Relaxed structures: Ba2ZrS2Te2

One point defect at a time was put into Ba2ZrS2Te2: Te interstitial; He interstitial. The perfect cell has 35 atoms. Its lattice was held, and the atoms relaxed.

A neutral Te interstitial in Ba2ZrS2Te2 (I4/mmm), 35-atom cell, relaxed in HSE06 (VASP):
36
Lattice="-10.0541 5.0271 0 -5.0271 -10.0541 0 -2.5135 7.5406 8.7392" pbc="T T T"
S -12.551 -5.077 0.213
S -7.557 -4.977 0.213
Zr -10.054 -5.027 0.417
Ba -12.897 -2.384 2.205
Ba -7.165 -2.299 2.24
Ba -7.917 2.299 2.24
Ba -2.185 2.384 2.205
Ba -12.568 2.514 2.331
Te -5.019 -4.936 2.939
Te -10.163 -0.188 2.879
Te -4.919 0.188 2.879
Te -10.062 4.936 2.939
Te -10.024 -3.677 3.1
Te -5.057 3.677 3.1
Te -7.423 -2.489 5.822
Te -7.658 2.489 5.822
Te -7.608 7.474 5.768
Te -12.5 7.607 5.768
Te -12.568 2.514 5.949
Ba -10.115 0.001 6.422
Ba -4.966 -0.001 6.422
Ba -15.01 0.033 6.464
Ba -10.125 4.994 6.464
Ba -5.027 5.027 6.491
S -12.517 0.008 8.574
S -12.618 5.019 8.574
Zr -12.59 7.436 8.628
Zr -7.518 7.645 8.628
S -7.541 0 8.675
Zr -17.566 2.467 8.675
S -5.058 2.516 8.676
Zr -7.57 2.56 8.675
S -7.48 5.061 8.708
S -10.054 7.541 8.736
S -4.996 7.539 8.676
S -12.628 10.021 8.708

A neutral Te interstitial in Ba2ZrS2Te2 (I4/mmm), 35-atom cell, relaxed in PBEsol (VASP):
36
Lattice="-9.9662 4.9831 0 -4.9831 -9.9662 0 -2.4915 7.4746 8.5804" pbc="T T T"
S -12.441 -5.029 0.213
S -7.492 -4.937 0.213
Zr -9.966 -4.983 0.469
Ba -12.777 -2.364 2.128
Ba -2.172 2.364 2.129
Ba -7.112 -2.276 2.167
Ba -7.837 2.275 2.166
Ba -12.458 2.492 2.273
Te -4.979 -4.893 2.907
Te -10.071 -0.202 2.861
Te -4.878 0.202 2.861
Te -9.971 4.893 2.907
Te -9.935 -3.613 3.127
Te -5.014 3.614 3.127
Te -7.562 7.423 5.611
Te -12.37 7.526 5.61
Te -7.35 -2.459 5.661
Te -7.599 2.459 5.661
Te -12.458 2.492 5.82
Ba -10.031 0.01 6.332
Ba -4.918 -0.01 6.332
Ba -14.881 0.042 6.364
Ba -10.034 4.941 6.365
Ba -4.983 4.983 6.4
Zr -7.444 -2.535 8.503
S -12.417 0.023 8.458
S -7.475 0 8.485
Zr -7.505 2.534 8.503
S -5.011 2.494 8.515
S -12.499 4.96 8.458
S -7.408 5.024 8.536
Zr -12.478 7.374 8.454
S -4.955 7.472 8.515
Zr -7.454 7.575 8.455
S -12.525 9.925 8.537
S -9.966 7.474 8.555

A neutral Te interstitial in Ba2ZrS2Te2 (I4/mmm), 35-atom cell, relaxed in r2SCAN (VASP):
36
Lattice="-10.0961 5.048 0 -5.048 -10.0961 0 -2.524 7.5721 8.7721" pbc="T T T"
S -12.601 -5.089 0.203
S -7.592 -5.007 0.203
Zr -10.096 -5.048 0.425
Ba -12.945 -2.39 2.211
Ba -7.204 -2.309 2.242
Ba -7.94 2.309 2.242
Ba -2.199 2.39 2.211
Ba -12.62 2.524 2.331
Te -10.206 -0.174 2.901
Te -4.938 0.174 2.901
Te -5.048 -4.958 2.953
Te -10.096 4.958 2.953
Te -10.067 -3.689 3.13
Te -5.078 3.689 3.13
Te -7.453 -2.49 5.838
Te -7.691 2.49 5.838
Te -7.652 7.512 5.786
Te -12.54 7.632 5.786
Te -12.62 2.524 5.947
Ba -15.075 0.04 6.49
Ba -10.16 0.005 6.454
Ba -4.984 -0.005 6.454
Ba -10.165 5.008 6.49
Ba -5.048 5.048 6.517
S -12.577 0.009 8.616
S -12.663 5.039 8.616
S -7.572 0 8.709
Zr -17.639 2.479 8.704
S -5.077 2.528 8.707
Zr -7.601 2.569 8.704
S -7.513 5.08 8.738
Zr -12.641 7.471 8.657
S -5.019 7.568 8.707
Zr -7.552 7.673 8.657
S -12.679 10.064 8.738
S -10.096 7.572 8.769

A neutral He interstitial in Ba2ZrS2Te2 (I4/mmm), 35-atom cell, relaxed in HSE06 (VASP):
{"group": "I-4", "cell": {"a": 11.241, "c": 17.478}, "sites": [["Ba", "4e", 0, 0, 0.1307], ["Ba", "8g", 0.0983, 0.3005, 0.6305], ["Ba", "8g", 0.1005, 0.2992, 0.3694], ["He", "2c", 0, 0.5, 0.25], ["S", "4f", 0, 0.5, 0.0022], ["S", "8g", 0.0996, 0.7994, 0.0017], ["S", "8g", 0.1001, 0.8002, 0.5003], ["Te", "4e", 0, 0, 0.3327], ["Te", "8g", 0.0992, 0.3002, 0.8328], ["Te", "8g", 0.1055, 0.2927, 0.1664], ["Zr", "2b", 0, 0, 0.5], ["Zr", "8g", 0.1002, 0.2993, 0.9999]]}

A neutral He interstitial in Ba2ZrS2Te2 (I4/mmm), 35-atom cell, relaxed in PBEsol (VASP):
{"group": "I-4", "cell": {"a": 11.143, "c": 17.161}, "sites": [["Ba", "4f", 0, 0.5, 0.121], ["Ba", "8g", 0.0982, 0.8006, 0.8787], ["Ba", "8g", 0.1003, 0.7994, 0.6206], ["He", "2b", 0, 0, 0.5], ["S", "4e", 0, 0, 0.2525], ["S", "8g", 0.0996, 0.2994, 0.2518], ["S", "8g", 0.1003, 0.3003, 0.7503], ["Te", "4f", 0, 0.5, 0.5804], ["Te", "8g", 0.099, 0.8003, 0.0804], ["Te", "8g", 0.1063, 0.7915, 0.4187], ["Zr", "2d", 0, 0.5, 0.75], ["Zr", "8g", 0.1003, 0.7993, 0.2497]]}

A neutral He interstitial in Ba2ZrS2Te2 (I4/mmm), 35-atom cell, relaxed in r2SCAN (VASP):
{"group": "I-4", "cell": {"a": 11.288, "c": 17.544}, "sites": [["Ba", "4e", 0, 0, 0.1306], ["Ba", "8g", 0.0983, 0.3005, 0.6304], ["Ba", "8g", 0.1004, 0.2994, 0.3693], ["He", "2c", 0, 0.5, 0.25], ["S", "4f", 0, 0.5, 0.0021], ["S", "8g", 0.0996, 0.7994, 0.0017], ["S", "8g", 0.1001, 0.8002, 0.5003], ["Te", "4e", 0, 0, 0.3324], ["Te", "8g", 0.0993, 0.3002, 0.8325], ["Te", "8g", 0.1054, 0.2929, 0.1667], ["Zr", "2b", 0, 0, 0.5], ["Zr", "8g", 0.1003, 0.2993, 0.9999]]}
